Relaxed crystal structures

Cu16Zn7TiSn8Se24S8 (P1), relaxed in r2SCAN:
{"group": "P1", "cell": {"a": 12.606, "b": 12.582, "c": 11.259, "alpha": 63.55, "beta": 116.51, "gamma": 101.32}, "sites": [["Cu", "1a", 0.4981, 0.2473, 0.3758], ["Cu", "1a", 0.2619, 0.0125, 0.3759], ["Cu", "1a", 1.0004, 0.9957, 0.5063], ["Cu", "1a", 0.7622, 0.7626, 0.5006], ["Cu", "1a", 0.4962, 0.7495, 0.6249], ["Cu", "1a", 0.2632, 0.5128, 0.6262], ["Cu", "1a", 0.9998, 0.4977, 0.7498], ["Cu", "1a", 0.7617, 0.2625, 0.7485], ["Cu", "1a", 0.5024, 0.2476, 0.8778], ["Cu", "1a", 0.2636, 0.0122, 0.8758], ["Cu", "1a", 0.9973, 0.995, 0.0004], ["Cu", "1a", 0.7616, 0.7628, 1.0001], ["Cu", "1a", 0.4972, 0.7461, 0.1258], ["Cu", "1a", 0.2627, 0.5134, 0.1244], ["Cu", "1a", 0.9976, 0.4991, 0.2507], ["Cu", "1a", 0.7625, 0.2626, 0.2517], ["Ti", "1a", -0.0001, 0.2603, 0.1081], ["Zn", "1a", 0.5029, 0.0082, 0.2365], ["Zn", "1a", 0.0022, 0.7588, 0.3613], ["Zn", "1a", 0.502, 0.5098, 0.486], ["Zn", "1a", 0.0036, 0.2593, 0.612], ["Zn", "1a", 0.5026, 0.0093, 0.736], ["Zn", "1a", 0.002, 0.7588, 0.8619], ["Zn", "1a", 0.5023, 0.5089, 0.9871], ["Sn", "1a", 0.26, 0.2514, 0.994], ["Sn", "1a", 0.7542, 0.0008, 0.1197], ["Sn", "1a", 0.2555, 0.7535, 0.2431], ["Sn", "1a", 0.756, 0.5033, 0.3683], ["Sn", "1a", 0.2591, 0.2543, 0.4963], ["Sn", "1a", 0.7558, 0.0034, 0.6181], ["Sn", "1a", 0.2561, 0.7533, 0.7434], ["Sn", "1a", 0.7519, 0.5075, 0.8634], ["Se", "1a", 0.3846, 0.8858, 0.3767], ["Se", "1a", 0.1258, 0.1184, 0.1252], ["Se", "1a", 0.127, 0.3925, 0.2331], ["Se", "1a", 0.8857, 0.6346, 0.503], ["Se", "1a", 0.6234, 0.8677, 0.2522], ["Se", "1a", 0.6253, 0.14, 0.3564], ["Se", "1a", 0.3887, 0.3857, 0.6313], ["Se", "1a", 0.1257, 0.6206, 0.3769], ["Se", "1a", 0.1252, 0.8896, 0.4822], ["Se", "1a", 0.8863, 0.1345, 0.7526], ["Se", "1a", 0.6247, 0.3711, 0.5004], ["Se", "1a", 0.6219, 0.6441, 0.6018], ["Se", "1a", 0.3863, 0.8841, 0.8779], ["Se", "1a", 0.1265, 0.1208, 0.6272], ["Se", "1a", 0.1269, 0.3898, 0.7324], ["Se", "1a", 0.8853, 0.6353, 0.0027], ["Se", "1a", 0.6253, 0.8708, 0.751], ["Se", "1a", 0.6267, 0.1397, 0.8563], ["Se", "1a", 0.3862, 0.3852, 0.1283], ["Se", "1a", 0.1251, 0.6212, 0.8755], ["Se", "1a", 0.126, 0.8903, 0.981], ["Se", "1a", 0.8856, 0.1319, 0.2575], ["Se", "1a", 0.6262, 0.3712, 0.0026], ["Se", "1a", 0.6256, 0.6402, 0.1068], ["S", "1a", 0.3877, 0.1254, 0.9922], ["S", "1a", 0.8837, 0.876, 0.1181], ["S", "1a", 0.3828, 0.6268, 0.2424], ["S", "1a", 0.8843, 0.3771, 0.3685], ["S", "1a", 0.3841, 0.1265, 0.4927], ["S", "1a", 0.8834, 0.8763, 0.6183], ["S", "1a", 0.3839, 0.6273, 0.7431], ["S", "1a", 0.8801, 0.3811, 0.8601]]}

Cu16Zn7NiSn8Se24S8 (P1), relaxed in r2SCAN:
{"group": "P1", "cell": {"a": 12.527, "b": 12.544, "c": 11.241, "alpha": 63.78, "beta": 116.58, "gamma": 101.29}, "sites": [["Cu", "1a", 0.4981, 0.2473, 0.3758], ["Cu", "1a", 0.2585, 0.015, 0.3707], ["Cu", "1a", 0.9981, 0.9942, 0.5038], ["Cu", "1a", 0.7599, 0.7625, 0.4993], ["Cu", "1a", 0.4963, 0.7484, 0.6247], ["Cu", "1a", 0.2618, 0.512, 0.6245], ["Cu", "1a", 0.9989, 0.501, 0.7473], ["Cu", "1a", 0.7635, 0.2635, 0.7532], ["Cu", "1a", 0.496, 0.247, 0.8757], ["Cu", "1a", 0.2617, 0.0124, 0.8757], ["Cu", "1a", 1.0002, 1.0008, 0.0049], ["Cu", "1a", 0.7607, 0.7625, 0.9997], ["Cu", "1a", 0.4964, 0.746, 0.1263], ["Cu", "1a", 0.2581, 0.5085, 0.1274], ["Cu", "1a", 0.9998, 0.4941, 0.2492], ["Cu", "1a", 0.7637, 0.2604, 0.249], ["Ni", "1a", -0.013, 0.2603, 0.1022], ["Zn", "1a", 0.5007, 0.0093, 0.2355], ["Zn", "1a", 0.0012, 0.7584, 0.3593], ["Zn", "1a", 0.5008, 0.5082, 0.4858], ["Zn", "1a", 0.0018, 0.2587, 0.611], ["Zn", "1a", 0.5016, 0.0099, 0.7363], ["Zn", "1a", 0.0012, 0.7594, 0.8627], ["Zn", "1a", 0.5016, 0.5077, 0.9859], ["Sn", "1a", 0.2515, 0.2522, 0.9948], ["Sn", "1a", 0.7564, 0.0037, 0.1202], ["Sn", "1a", 0.2546, 0.753, 0.2427], ["Sn", "1a", 0.7555, 0.5027, 0.3674], ["Sn", "1a", 0.2524, 0.2534, 0.4887], ["Sn", "1a", 0.7555, 0.0034, 0.6183], ["Sn", "1a", 0.2554, 0.7528, 0.7433], ["Sn", "1a", 0.7559, 0.5034, 0.8658], ["Se", "1a", 0.3836, 0.8856, 0.3769], ["Se", "1a", 0.1176, 0.1273, 0.1277], ["Se", "1a", 0.1183, 0.3824, 0.2245], ["Se", "1a", 0.8846, 0.6359, 0.5004], ["Se", "1a", 0.6236, 0.8704, 0.2503], ["Se", "1a", 0.6262, 0.1402, 0.3559], ["Se", "1a", 0.3843, 0.3831, 0.6265], ["Se", "1a", 0.1243, 0.6184, 0.375], ["Se", "1a", 0.1252, 0.8886, 0.4815], ["Se", "1a", 0.8861, 0.1345, 0.7538], ["Se", "1a", 0.626, 0.37, 0.5023], ["Se", "1a", 0.6231, 0.6405, 0.605], ["Se", "1a", 0.3856, 0.8844, 0.8784], ["Se", "1a", 0.1251, 0.1197, 0.6265], ["Se", "1a", 0.1253, 0.39, 0.7312], ["Se", "1a", 0.8848, 0.6339, 0.0032], ["Se", "1a", 0.6243, 0.871, 0.7505], ["Se", "1a", 0.6257, 0.1404, 0.8579], ["Se", "1a", 0.3854, 0.3842, 0.128], ["Se", "1a", 0.1248, 0.6213, 0.8769], ["Se", "1a", 0.1244, 0.8919, 0.9823], ["Se", "1a", 0.8914, 0.1328, 0.2575], ["Se", "1a", 0.6258, 0.3701, 0.0003], ["Se", "1a", 0.6243, 0.6394, 0.1063], ["S", "1a", 0.3816, 0.1276, 0.993], ["S", "1a", 0.8829, 0.8773, 0.1167], ["S", "1a", 0.3813, 0.625, 0.2418], ["S", "1a", 0.884, 0.3762, 0.3671], ["S", "1a", 0.3835, 0.1265, 0.4924], ["S", "1a", 0.8828, 0.8752, 0.619], ["S", "1a", 0.3833, 0.6262, 0.7425], ["S", "1a", 0.8873, 0.3796, 0.866]]}

Cu2ZnSnSe3S (P1), relaxed in HSEsol:
{"group": "P1", "cell": {"a": 5.585, "b": 5.593, "c": 6.816, "alpha": 114.06, "beta": 113.9, "gamma": 90.17}, "sites": [["Cu", "1a", 0, 0, 0], ["Cu", "1a", 0.2925, 0.7625, 0.5269], ["Zn", "1a", 0.5264, 0.4824, 0.0076], ["Sn", "1a", 0.769, 0.24, 0.5143], ["Se", "1a", 0.1585, 0.637, 0.7741], ["Se", "1a", 0.3762, 0.3719, 0.255], ["Se", "1a", 0.9093, 0.8553, 0.2551], ["S", "1a", 0.6447, 0.1156, 0.7685]]}

Cu16Zn7MnSn8Se24S8 (P1), relaxed in r2SCAN:
{"group": "P1", "cell": {"a": 12.583, "b": 12.573, "c": 11.259, "alpha": 63.57, "beta": 116.52, "gamma": 101.33}, "sites": [["Cu", "1a", 0.4981, 0.2473, 0.3758], ["Cu", "1a", 0.2641, 0.0118, 0.3774], ["Cu", "1a", 0.9995, 0.9957, 0.5045], ["Cu", "1a", 0.7626, 0.7628, 0.5003], ["Cu", "1a", 0.4984, 0.748, 0.6266], ["Cu", "1a", 0.2629, 0.5127, 0.6256], ["Cu", "1a", 0.9994, 0.4992, 0.7491], ["Cu", "1a", 0.7613, 0.2627, 0.7481], ["Cu", "1a", 0.5004, 0.2476, 0.877], ["Cu", "1a", 0.2631, 0.0127, 0.8756], ["Cu", "1a", 0.999, 0.9969, 0.0007], ["Cu", "1a", 0.7631, 0.7628, 1.0006], ["Cu", "1a", 0.4988, 0.7472, 0.1259], ["Cu", "1a", 0.264, 0.5135, 0.1253], ["Cu", "1a", 0.999, 0.4979, 0.2521], ["Cu", "1a", 0.7623, 0.2624, 0.2512], ["Mn", "1a", 0.0007, 0.2606, 0.1077], ["Zn", "1a", 0.503, 0.0089, 0.2365], ["Zn", "1a", 0.003, 0.76, 0.3609], ["Zn", "1a", 0.5027, 0.5094, 0.4864], ["Zn", "1a", 0.0029, 0.2591, 0.6115], ["Zn", "1a", 0.503, 0.0091, 0.7369], ["Zn", "1a", 0.003, 0.7583, 0.8624], ["Zn", "1a", 0.5029, 0.5089, 0.9866], ["Sn", "1a", 0.2575, 0.2528, 0.9929], ["Sn", "1a", 0.756, 0.0024, 0.119], ["Sn", "1a", 0.2566, 0.7534, 0.2433], ["Sn", "1a", 0.7564, 0.5036, 0.3678], ["Sn", "1a", 0.2576, 0.2537, 0.4949], ["Sn", "1a", 0.7564, 0.0033, 0.6185], ["Sn", "1a", 0.2567, 0.7533, 0.7434], ["Sn", "1a", 0.7548, 0.5054, 0.8661], ["Se", "1a", 0.3869, 0.8844, 0.3784], ["Se", "1a", 0.129, 0.1183, 0.1268], ["Se", "1a", 0.1289, 0.3921, 0.2346], ["Se", "1a", 0.8862, 0.6356, 0.5016], ["Se", "1a", 0.6253, 0.8699, 0.2512], ["Se", "1a", 0.6255, 0.1399, 0.3571], ["Se", "1a", 0.3876, 0.3848, 0.6296], ["Se", "1a", 0.1261, 0.6213, 0.3766], ["Se", "1a", 0.1262, 0.8903, 0.4821], ["Se", "1a", 0.8865, 0.1346, 0.7531], ["Se", "1a", 0.6249, 0.3712, 0.4995], ["Se", "1a", 0.6247, 0.6417, 0.6051], ["Se", "1a", 0.3865, 0.8845, 0.8782], ["Se", "1a", 0.1261, 0.1208, 0.6266], ["Se", "1a", 0.1262, 0.3901, 0.7317], ["Se", "1a", 0.8865, 0.6342, 0.0036], ["Se", "1a", 0.6259, 0.8707, 0.7516], ["Se", "1a", 0.6267, 0.14, 0.8571], ["Se", "1a", 0.3864, 0.3844, 0.1277], ["Se", "1a", 0.1262, 0.6205, 0.8764], ["Se", "1a", 0.1264, 0.8897, 0.9815], ["Se", "1a", 0.8849, 0.1314, 0.2566], ["Se", "1a", 0.6266, 0.3709, 0.0017], ["Se", "1a", 0.6261, 0.6403, 0.1063], ["S", "1a", 0.3856, 0.1267, 0.9926], ["S", "1a", 0.8845, 0.8773, 0.1175], ["S", "1a", 0.3848, 0.6273, 0.2429], ["S", "1a", 0.8844, 0.3768, 0.368], ["S", "1a", 0.3846, 0.127, 0.4935], ["S", "1a", 0.8841, 0.8759, 0.6191], ["S", "1a", 0.3844, 0.6269, 0.743], ["S", "1a", 0.8803, 0.3814, 0.8598]]}

Cu16Zn7CrSn8Se24S8 (P1), relaxed in r2SCAN:
{"group": "P1", "cell": {"a": 12.601, "b": 12.566, "c": 11.216, "alpha": 63.85, "beta": 116.56, "gamma": 101.32}, "sites": [["Cu", "1a", 0.4981, 0.2473, 0.3758], ["Cu", "1a", 0.2658, 0.0068, 0.3829], ["Cu", "1a", 0.996, 0.9953, 0.5008], ["Cu", "1a", 0.7602, 0.7626, 0.4985], ["Cu", "1a", 0.4965, 0.7474, 0.6264], ["Cu", "1a", 0.2607, 0.5113, 0.6241], ["Cu", "1a", 0.9987, 0.5026, 0.7453], ["Cu", "1a", 0.764, 0.2644, 0.7528], ["Cu", "1a", 0.498, 0.2478, 0.8732], ["Cu", "1a", 0.261, 0.0121, 0.8738], ["Cu", "1a", 0.999, 0.9993, 0.0023], ["Cu", "1a", 0.7609, 0.7624, 0.9997], ["Cu", "1a", 0.4965, 0.7455, 0.1245], ["Cu", "1a", 0.2607, 0.5112, 0.1241], ["Cu", "1a", 0.9982, 0.4946, 0.2482], ["Cu", "1a", 0.761, 0.2605, 0.2495], ["Cr", "1a", -0.0018, 0.2583, 0.0962], ["Zn", "1a", 0.5012, 0.0087, 0.2345], ["Zn", "1a", 0.0012, 0.7586, 0.3577], ["Zn", "1a", 0.5005, 0.5084, 0.4845], ["Zn", "1a", 0.0017, 0.2587, 0.6099], ["Zn", "1a", 0.5022, 0.0094, 0.7368], ["Zn", "1a", 0.0005, 0.7591, 0.8609], ["Zn", "1a", 0.5008, 0.5079, 0.9853], ["Sn", "1a", 0.2565, 0.2514, 0.9929], ["Sn", "1a", 0.7544, 0.0018, 0.1198], ["Sn", "1a", 0.2549, 0.7523, 0.2419], ["Sn", "1a", 0.7554, 0.5025, 0.3668], ["Sn", "1a", 0.2534, 0.2524, 0.4892], ["Sn", "1a", 0.7549, 0.003, 0.6182], ["Sn", "1a", 0.2554, 0.7531, 0.7421], ["Sn", "1a", 0.7504, 0.507, 0.8629], ["Se", "1a", 0.3864, 0.8827, 0.3778], ["Se", "1a", 0.1327, 0.1158, 0.1335], ["Se", "1a", 0.1225, 0.3879, 0.224], ["Se", "1a", 0.8844, 0.6367, 0.4986], ["Se", "1a", 0.6225, 0.8689, 0.2498], ["Se", "1a", 0.6244, 0.1394, 0.3564], ["Se", "1a", 0.3838, 0.3838, 0.6254], ["Se", "1a", 0.1241, 0.6186, 0.374], ["Se", "1a", 0.1241, 0.8888, 0.4809], ["Se", "1a", 0.8861, 0.1352, 0.753], ["Se", "1a", 0.6258, 0.3704, 0.5017], ["Se", "1a", 0.6213, 0.6425, 0.6015], ["Se", "1a", 0.3854, 0.8844, 0.8774], ["Se", "1a", 0.1241, 0.12, 0.6244], ["Se", "1a", 0.1246, 0.3895, 0.7316], ["Se", "1a", 0.8843, 0.6346, 0.0022], ["Se", "1a", 0.6243, 0.8706, 0.751], ["Se", "1a", 0.6269, 0.1401, 0.8571], ["Se", "1a", 0.3856, 0.3839, 0.1277], ["Se", "1a", 0.125, 0.6223, 0.8751], ["Se", "1a", 0.1247, 0.8908, 0.981], ["Se", "1a", 0.8843, 0.1318, 0.2541], ["Se", "1a", 0.6244, 0.3704, 0], ["Se", "1a", 0.6246, 0.6393, 0.1056], ["S", "1a", 0.3846, 0.1266, 0.9904], ["S", "1a", 0.8827, 0.8779, 0.1157], ["S", "1a", 0.3821, 0.6258, 0.2406], ["S", "1a", 0.8832, 0.376, 0.3659], ["S", "1a", 0.3845, 0.1264, 0.4931], ["S", "1a", 0.8821, 0.8759, 0.6177], ["S", "1a", 0.3824, 0.626, 0.7416], ["S", "1a", 0.8803, 0.388, 0.8574]]}

Cu16Zn7FeSn8Se24S8 (P1), relaxed in r2SCAN:
{"group": "P1", "cell": {"a": 12.577, "b": 12.554, "c": 11.243, "alpha": 63.55, "beta": 116.51, "gamma": 101.31}, "sites": [["Cu", "1a", 0.4981, 0.2473, 0.3758], ["Cu", "1a", 0.2617, 0.0133, 0.3746], ["Cu", "1a", 0.998, 0.9983, 0.5002], ["Cu", "1a", 0.762, 0.7627, 0.5], ["Cu", "1a", 0.4972, 0.7484, 0.6252], ["Cu", "1a", 0.2623, 0.5124, 0.6253], ["Cu", "1a", 0.998, 0.496, 0.7522], ["Cu", "1a", 0.7617, 0.2628, 0.7503], ["Cu", "1a", 0.4997, 0.2474, 0.8767], ["Cu", "1a", 0.2625, 0.0127, 0.8752], ["Cu", "1a", 0.9987, 0.9979, 0.0022], ["Cu", "1a", 0.762, 0.7628, 1.0001], ["Cu", "1a", 0.4975, 0.7466, 0.1258], ["Cu", "1a", 0.2621, 0.512, 0.1252], ["Cu", "1a", 0.9988, 0.4968, 0.2495], ["Cu", "1a", 0.7624, 0.2622, 0.2499], ["Fe", "1a", 0.0003, 0.2603, 0.1082], ["Zn", "1a", 0.5024, 0.0087, 0.2361], ["Zn", "1a", 0.0021, 0.758, 0.3615], ["Zn", "1a", 0.5021, 0.5093, 0.4861], ["Zn", "1a", 0.0026, 0.259, 0.6113], ["Zn", "1a", 0.502, 0.009, 0.7361], ["Zn", "1a", 0.0019, 0.7599, 0.8607], ["Zn", "1a", 0.5021, 0.5093, 0.9858], ["Sn", "1a", 0.2564, 0.2522, 0.9935], ["Sn", "1a", 0.7561, 0.0027, 0.1195], ["Sn", "1a", 0.2554, 0.7533, 0.2427], ["Sn", "1a", 0.7561, 0.5029, 0.368], ["Sn", "1a", 0.2561, 0.2544, 0.4929], ["Sn", "1a", 0.7559, 0.0037, 0.6179], ["Sn", "1a", 0.2552, 0.7534, 0.7426], ["Sn", "1a", 0.7551, 0.5046, 0.866], ["Se", "1a", 0.3849, 0.8852, 0.377], ["Se", "1a", 0.1241, 0.1227, 0.1263], ["Se", "1a", 0.1247, 0.3882, 0.2292], ["Se", "1a", 0.8858, 0.6337, 0.5038], ["Se", "1a", 0.6245, 0.8696, 0.251], ["Se", "1a", 0.6255, 0.1403, 0.356], ["Se", "1a", 0.3869, 0.3847, 0.629], ["Se", "1a", 0.1251, 0.6195, 0.3757], ["Se", "1a", 0.1247, 0.8901, 0.4806], ["Se", "1a", 0.886, 0.1348, 0.7531], ["Se", "1a", 0.6252, 0.3706, 0.5009], ["Se", "1a", 0.624, 0.6416, 0.6046], ["Se", "1a", 0.3855, 0.8842, 0.8777], ["Se", "1a", 0.1255, 0.1207, 0.6259], ["Se", "1a", 0.1257, 0.39, 0.7318], ["Se", "1a", 0.8856, 0.6351, 0.0022], ["Se", "1a", 0.6252, 0.8708, 0.7507], ["Se", "1a", 0.6258, 0.1394, 0.8569], ["Se", "1a", 0.386, 0.3846, 0.1275], ["Se", "1a", 0.1247, 0.6208, 0.8759], ["Se", "1a", 0.1253, 0.8911, 0.9812], ["Se", "1a", 0.8872, 0.1364, 0.2509], ["Se", "1a", 0.6256, 0.3713, 0.0009], ["Se", "1a", 0.6255, 0.6402, 0.1064], ["S", "1a", 0.3849, 0.1266, 0.9923], ["S", "1a", 0.8839, 0.8765, 0.118], ["S", "1a", 0.383, 0.6265, 0.2422], ["S", "1a", 0.8843, 0.3767, 0.3673], ["S", "1a", 0.3836, 0.127, 0.4925], ["S", "1a", 0.8835, 0.8774, 0.6165], ["S", "1a", 0.3833, 0.6272, 0.7421], ["S", "1a", 0.8834, 0.3759, 0.8688]]}

Cu16Zn8CoSn7Se24S8 (P1), relaxed in r2SCAN:
{"group": "P1", "cell": {"a": 12.518, "b": 12.514, "c": 11.209, "alpha": 63.52, "beta": 116.54, "gamma": 101.37}, "sites": [["Cu", "1a", 0.4981, 0.2473, 0.3758], ["Cu", "1a", 0.2634, 0.0122, 0.3737], ["Cu", "1a", 1.0032, 0.9939, 0.5085], ["Cu", "1a", 0.7668, 0.7576, 0.5086], ["Cu", "1a", 0.5028, 0.7424, 0.635], ["Cu", "1a", 0.2632, 0.503, 0.6409], ["Cu", "1a", 1.0084, 0.4896, 0.7598], ["Cu", "1a", 0.767, 0.2575, 0.7587], ["Cu", "1a", 0.4992, 0.2396, 0.8878], ["Cu", "1a", 0.2686, 0.0125, 0.8861], ["Cu", "1a", 1.0087, 0.9966, 0.0154], ["Cu", "1a", 0.7667, 0.7578, 1.0099], ["Cu", "1a", 0.5045, 0.7432, 0.1353], ["Cu", "1a", 0.2704, 0.5023, 0.1344], ["Cu", "1a", 1.0031, 0.4922, 0.2604], ["Cu", "1a", 0.767, 0.2576, 0.2593], ["Zn", "1a", 0.0134, 0.2496, 0.1183], ["Zn", "1a", 0.5009, 0.0101, 0.2345], ["Zn", "1a", 0.0077, 0.7543, 0.3704], ["Zn", "1a", 0.5059, 0.5036, 0.4947], ["Zn", "1a", 0.0131, 0.2601, 0.6272], ["Zn", "1a", 0.5058, 0.0051, 0.744], ["Zn", "1a", 0.0078, 0.7544, 0.8705], ["Zn", "1a", 0.4999, 0.4979, 1.0006], ["Co", "1a", 0.2642, 0.246, 1.0024], ["Sn", "1a", 0.761, -0.0007, 0.1273], ["Sn", "1a", 0.2611, 0.7475, 0.2531], ["Sn", "1a", 0.7608, 0.4982, 0.3768], ["Sn", "1a", 0.2596, 0.2485, 0.5013], ["Sn", "1a", 0.7607, 0.0005, 0.6256], ["Sn", "1a", 0.2609, 0.7493, 0.7512], ["Sn", "1a", 0.7608, 0.4964, 0.8785], ["Se", "1a", 0.3912, 0.88, 0.3866], ["Se", "1a", 0.1401, 0.125, 0.1242], ["Se", "1a", 0.1294, 0.3852, 0.2388], ["Se", "1a", 0.8917, 0.6292, 0.5135], ["Se", "1a", 0.6292, 0.8672, 0.2601], ["Se", "1a", 0.6286, 0.1364, 0.3637], ["Se", "1a", 0.3897, 0.3794, 0.6379], ["Se", "1a", 0.131, 0.6134, 0.3886], ["Se", "1a", 0.1311, 0.8878, 0.4878], ["Se", "1a", 0.8921, 0.1293, 0.7641], ["Se", "1a", 0.6287, 0.3647, 0.5089], ["Se", "1a", 0.6302, 0.6348, 0.6156], ["Se", "1a", 0.3897, 0.8814, 0.8874], ["Se", "1a", 0.1291, 0.1165, 0.6354], ["Se", "1a", 0.1403, 0.3755, 0.7612], ["Se", "1a", 0.8908, 0.6298, 0.0123], ["Se", "1a", 0.63, 0.8662, 0.76], ["Se", "1a", 0.6289, 0.1367, 0.8648], ["Se", "1a", 0.3797, 0.3701, 0.1279], ["Se", "1a", 0.1308, 0.6151, 0.8856], ["Se", "1a", 0.1308, 0.886, 0.991], ["Se", "1a", 0.8922, 0.1319, 0.2601], ["Se", "1a", 0.6286, 0.365, 0.0105], ["Se", "1a", 0.6292, 0.6342, 0.1144], ["S", "1a", 0.3805, 0.1299, 1.0006], ["S", "1a", 0.8897, 0.873, 0.1259], ["S", "1a", 0.388, 0.6208, 0.2497], ["S", "1a", 0.8897, 0.3707, 0.3792], ["S", "1a", 0.3875, 0.1225, 0.499], ["S", "1a", 0.8889, 0.8723, 0.6261], ["S", "1a", 0.3887, 0.6213, 0.7526], ["S", "1a", 0.8899, 0.3725, 0.8751]]}

Cu16Zn8Sn7RuSe24S8 (P1), relaxed in r2SCAN:
{"group": "P1", "cell": {"a": 12.521, "b": 12.514, "c": 11.207, "alpha": 63.54, "beta": 116.51, "gamma": 101.31}, "sites": [["Cu", "1a", 0.4981, 0.2473, 0.3758], ["Cu", "1a", 0.2632, 0.0116, 0.3745], ["Cu", "1a", 1.0028, 0.9945, 0.5093], ["Cu", "1a", 0.7675, 0.7574, 0.5097], ["Cu", "1a", 0.5026, 0.743, 0.6351], ["Cu", "1a", 0.263, 0.5051, 0.6396], ["Cu", "1a", 1.0077, 0.4908, 0.7598], ["Cu", "1a", 0.7657, 0.2586, 0.758], ["Cu", "1a", 0.4983, 0.2402, 0.8884], ["Cu", "1a", 0.2689, 0.0131, 0.8861], ["Cu", "1a", 1.0084, 0.9971, 0.0149], ["Cu", "1a", 0.7671, 0.7597, 1.0095], ["Cu", "1a", 0.504, 0.7435, 0.1353], ["Cu", "1a", 0.2688, 0.5044, 0.1342], ["Cu", "1a", 1.0025, 0.4928, 0.2599], ["Cu", "1a", 0.7679, 0.2586, 0.2597], ["Zn", "1a", 0.011, 0.2531, 0.1173], ["Zn", "1a", 0.5039, 0.0075, 0.2403], ["Zn", "1a", 0.0076, 0.7551, 0.3704], ["Zn", "1a", 0.5063, 0.5038, 0.4958], ["Zn", "1a", 0.0106, 0.2578, 0.627], ["Zn", "1a", 0.506, 0.0064, 0.7435], ["Zn", "1a", 0.0074, 0.7552, 0.8706], ["Zn", "1a", 0.502, 0.5013, 0.998], ["Ru", "1a", 0.2656, 0.2464, 1.0029], ["Sn", "1a", 0.7609, 0.0003, 0.1271], ["Sn", "1a", 0.261, 0.7467, 0.2535], ["Sn", "1a", 0.7605, 0.4985, 0.3767], ["Sn", "1a", 0.2596, 0.2492, 0.5013], ["Sn", "1a", 0.7605, 0.0002, 0.6262], ["Sn", "1a", 0.2606, 0.7517, 0.7505], ["Sn", "1a", 0.7606, 0.4981, 0.8779], ["Se", "1a", 0.3905, 0.8798, 0.3863], ["Se", "1a", 0.1406, 0.127, 0.1234], ["Se", "1a", 0.1294, 0.3859, 0.2389], ["Se", "1a", 0.8922, 0.6287, 0.5138], ["Se", "1a", 0.6299, 0.8671, 0.2603], ["Se", "1a", 0.6294, 0.1368, 0.3638], ["Se", "1a", 0.3892, 0.3801, 0.6377], ["Se", "1a", 0.1302, 0.6138, 0.3886], ["Se", "1a", 0.1302, 0.8891, 0.4868], ["Se", "1a", 0.8907, 0.1298, 0.764], ["Se", "1a", 0.6276, 0.3652, 0.5073], ["Se", "1a", 0.6299, 0.6355, 0.6152], ["Se", "1a", 0.3903, 0.883, 0.8877], ["Se", "1a", 0.1292, 0.1173, 0.6356], ["Se", "1a", 0.1413, 0.3755, 0.7625], ["Se", "1a", 0.8905, 0.6307, 0.0123], ["Se", "1a", 0.6294, 0.867, 0.7598], ["Se", "1a", 0.6278, 0.1377, 0.8652], ["Se", "1a", 0.3791, 0.3713, 0.1269], ["Se", "1a", 0.1308, 0.6167, 0.8846], ["Se", "1a", 0.131, 0.8861, 0.9919], ["Se", "1a", 0.8928, 0.1323, 0.2601], ["Se", "1a", 0.6291, 0.3661, 0.0107], ["Se", "1a", 0.6294, 0.6351, 0.1145], ["S", "1a", 0.3808, 0.1298, 1.0017], ["S", "1a", 0.8901, 0.8747, 0.126], ["S", "1a", 0.3887, 0.6205, 0.2504], ["S", "1a", 0.8904, 0.3712, 0.3802], ["S", "1a", 0.3869, 0.1231, 0.4986], ["S", "1a", 0.8887, 0.8727, 0.6262], ["S", "1a", 0.388, 0.623, 0.7522], ["S", "1a", 0.8888, 0.3732, 0.8745]]}
